Relaxed surfaces of Ce2Sb (I4/mmm)

Miller indices refer to the conventional cell with roughly a = 4.5 Å, c = 17.9 Å. A slab's termination, or an adsorbate's site, needn't be the most stable one. Unless it was free, the lattice is the bulk crystal's, which may come from another functional.

A (001) slab (8 Ce and 4 Sb atoms, net moment 11.7 μB), relaxed in r2SCAN:
12
Lattice="4.5319 0 0 0 4.5319 0 0 0 31.2247" pbc="T T F"
Ce 0 0 8.017
Sb 2.266 2.266 8.549
Ce 2.266 0 11.053
Ce 0 2.266 11.053
Sb 2.266 2.266 13.549
Ce 0 0 14.327
Ce 2.266 2.266 16.898
Sb 0 0 17.676
Ce 2.266 0 20.171
Ce 0 2.266 20.171
Sb 0 0 22.676
Ce 2.266 2.266 23.208

A (100) slab (20 Ce and 10 Sb atoms, net moment 5.7 μB), relaxed in r2SCAN:
30
Lattice="4.5319 0 0 0 18.1821 0 0 0 24.6438" pbc="T T F"
Ce 2.266 9.091 7.38
Ce 2.266 0 7.562
Sb 0 6.758 7.835
Sb 0 11.424 7.835
Ce 0 3.384 7.866
Ce 0 14.799 7.866
Sb 2.266 2.473 9.998
Sb 2.266 15.709 9.998
Ce 0 0 10.052
Ce 2.266 5.88 10.052
Ce 2.266 12.303 10.052
Ce 0 9.091 10.263
Ce 2.266 0 12.322
Ce 0 3.278 12.322
Sb 0 6.569 12.322
Ce 2.266 9.091 12.322
Sb 0 11.613 12.322
Ce 0 14.904 12.322
Ce 0 9.091 14.381
Ce 0 0 14.592
Sb 2.266 2.473 14.646
Ce 2.266 5.88 14.591
Ce 2.266 12.303 14.591
Sb 2.266 15.709 14.646
Ce 0 3.384 16.778
Sb 0 6.758 16.808
Sb 0 11.424 16.808
Ce 0 14.799 16.778
Ce 2.266 0 17.082
Ce 2.266 9.091 17.264

A (211) slab (48 Ce and 24 Sb atoms, net moment 86.6 μB), relaxed in r2SCAN with the first 26 atoms held:
72
Lattice="10.1336 0 0 -4.0534 18.2947 0 0 0 27.6655" pbc="T T F"
Ce 4.053 0.337 11.818
Ce 7.094 9.484 11.818
Sb 2.027 7.022 12.093
Sb 5.067 16.169 12.093
Ce 2.027 3.706 12.463
Ce 5.067 12.853 12.463
Ce 7.094 0.449 12.826
Ce 0 9.596 12.826
Ce 5.067 6.34 13.189
Ce -2.027 15.487 13.189
Sb 5.067 3.024 13.558
Sb -2.027 12.171 13.558
Ce 0 0.561 13.833
Ce 3.04 9.709 13.833
Sb 8.107 7.246 14.107
Sb 1.013 16.394 14.107
Ce 8.107 3.93 14.477
Ce 1.013 13.078 14.477
Ce 3.04 0.674 14.84
Ce 6.08 9.821 14.84
Ce 1.013 6.564 15.203
Ce 4.053 15.712 15.203
Sb 1.013 3.248 15.572
Sb 4.053 12.396 15.572
Ce 6.08 0.786 15.847
Ce -1.013 9.933 15.847
Ce 0.944 0.526 8.075
Sb 0.024 6.458 8.112
Sb 3.116 15.739 8.063
Ce 0.671 17.991 8.431
Ce 0.084 3.174 8.504
Ce 7.885 8.821 8.571
Ce 3.144 12.557 8.574
Ce 2.956 5.84 9.273
Ce 6.007 15 9.304
Sb 3.106 2.532 9.4
Sb 6.156 11.67 9.413
Ce 1.066 9.176 9.563
Ce 8.02 0.117 9.675
Sb 6.037 6.698 10.085
Sb -1.068 15.869 10.061
Ce 6.069 3.417 10.468
Ce -1.01 12.564 10.465
Ce 4.125 9.348 10.638
Ce 1.116 0.238 10.731
Ce 2.017 15.232 11.138
Ce -1.017 6.091 11.173
Sb 9.127 2.762 11.52
Sb 2.038 11.874 11.505
Sb 4.047 7.508 16.145
Sb -3.052 16.691 16.161
Ce 4.057 4.179 16.493
Ce 7.103 13.333 16.528
Ce 1.924 10.032 16.935
Ce 9.049 0.921 17.028
Ce 7.105 6.853 17.197
Ce -0.004 16.001 17.201
Sb 7.136 3.572 17.58
Sb 0.055 12.696 17.605
Ce 5.154 10.153 17.991
Ce 1.975 1.094 18.102
Sb -0.066 7.738 18.266
Sb 2.964 16.894 18.253
Ce 0.084 4.43 18.393
Ce 3.113 13.565 18.361
Ce 5.288 1.449 19.094
Ce 5.976 16.007 19.091
Ce 2.956 7.096 19.161
Ce -1.684 10.573 19.235
Sb 3.016 3.812 19.553
Ce 2.096 9.744 19.591
Sb 6.004 12.826 19.602
